Relaxed structures: Cmcm BaPd(010) on I-42d CuPN2(101)

2 cells of BaPd(010) on 2 of CuPN2(101), with [001] along [010]; the film is strained by +0.9% and −3.5% in the plane and +2.2% along its normal. The learned potential PET-MAD placed the film on the substrate, for up to three pairs of terminations. DFT then relaxed up to 6 Å on each side of the interface, with the rest of the substrate held and the rest of the film rigid, and the same atoms of each slab alone.

The interface (8 Ba, 20 Cu, 40 N, 20 P and 8 Pd atoms), relaxed in r2SCAN+rVV10:
96
Lattice="4.45 0 0 0 8.8651 0 0 0 43.2" pbc="T T F"
Cu 0.013 6.995 6.53
N 1.547 8.017 6.643
Cu 0.218 0.445 7.347
N 1.122 2.101 7.952
P 4.418 3.327 7.955
N 3.306 6.464 7.979
P 2.208 7.699 8.05
N 3.008 0.247 8.588
N 0.755 4.657 8.64
P 2.24 1.656 9.029
P 0.005 6.029 9.054
N 3.362 2.832 9.295
N 1.129 7.242 9.297
Cu 2.23 4.378 9.932
Cu 0.007 8.808 9.985
N 1.469 1.325 10.502
N 3.678 5.767 10.522
Cu 4.431 2.68 10.969
Cu 2.224 7.136 10.983
N 1.111 4.273 11.777
N 3.335 8.707 11.782
P 2.218 1.048 11.921
P 4.445 5.477 11.928
N 2.961 2.434 12.422
N 0.736 6.867 12.422
P 2.225 3.821 12.903
P 0 8.254 12.903
N 1.113 0.587 13.059
N 3.337 5.02 13.059
Cu 0 2.164 13.866
Cu 2.225 6.596 13.866
N 1.489 3.551 14.347
N 3.714 7.983 14.347
Cu 2.225 0.506 14.828
Cu 0 4.938 14.828
N 3.337 2.082 15.635
N 1.113 6.515 15.635
P 2.225 3.28 15.79
P 0 7.713 15.79
N 0.736 0.235 16.271
N 2.961 4.668 16.271
P 0 1.623 16.752
P 2.225 6.055 16.752
N 1.113 2.821 16.907
N 3.337 7.253 16.907
Cu 0 4.397 17.714
Cu 2.225 8.83 17.714
N 3.714 1.352 18.195
N 1.489 5.785 18.195
Cu 2.225 2.74 18.677
Cu 0 7.172 18.677
N 3.337 4.316 19.483
N 1.113 8.749 19.483
P 0 1.082 19.639
P 2.225 5.514 19.639
N 0.736 2.469 20.12
N 2.961 6.902 20.12
P 4.443 3.85 20.613
P 2.221 8.29 20.61
N 3.342 0.624 20.769
N 1.113 5.052 20.766
Cu 0.031 6.638 21.523
Cu 2.22 2.174 21.578
N 1.47 8.042 22.044
N 3.703 3.563 22.056
Cu 2.208 4.945 22.511
Cu 4.406 0.551 22.602
N 3.347 6.55 23.208
N 1.162 2.085 23.296
P 0.006 3.23 23.498
P 2.235 7.752 23.48
N 2.982 0.223 24.037
N 0.735 4.656 23.971
P 4.407 6.099 24.402
P 2.169 1.602 24.607
N 1.116 7.26 24.582
N 3.393 2.778 24.678
Cu 2.366 4.468 25.035
N 3.702 5.884 25.811
Cu 1.97 6.509 26.317
Ba 4.266 8.672 26.726
Ba 4.448 3.919 27.3
Pd 2.173 1.737 28.453
Pd 2.005 6.205 28.726
Pd 4.371 1.737 29.977
Pd 4.263 6.135 30.136
Ba 2.094 8.428 30.698
Ba 2.098 3.905 30.805
Ba 4.325 1.725 33.407
Ba 4.325 6.158 33.407
Pd 2.099 3.947 34.234
Pd 2.099 8.38 34.234
Pd 4.321 3.937 35.818
Pd 4.321 8.37 35.818
Ba 2.1 1.724 36.795
Ba 2.1 6.157 36.795

The strained slab of Cmcm BaPd(010) alone (8 Ba and 8 Pd atoms), relaxed in r2SCAN+rVV10:
16
Lattice="4.45 0 0 0 8.8651 0 0 0 23.04" pbc="T T F"
Ba 4.338 3.936 6.818
Ba 4.338 8.369 6.818
Pd 2.108 1.718 7.793
Pd 2.108 6.151 7.793
Pd 4.334 1.724 9.372
Pd 4.334 6.157 9.372
Ba 2.113 3.937 10.206
Ba 2.113 8.37 10.206
Ba 4.336 1.717 12.835
Ba 4.336 6.149 12.835
Pd 2.11 3.938 13.661
Pd 2.11 8.371 13.661
Pd 4.332 3.928 15.245
Pd 4.332 8.361 15.245
Ba 2.111 1.715 16.222
Ba 2.111 6.148 16.222
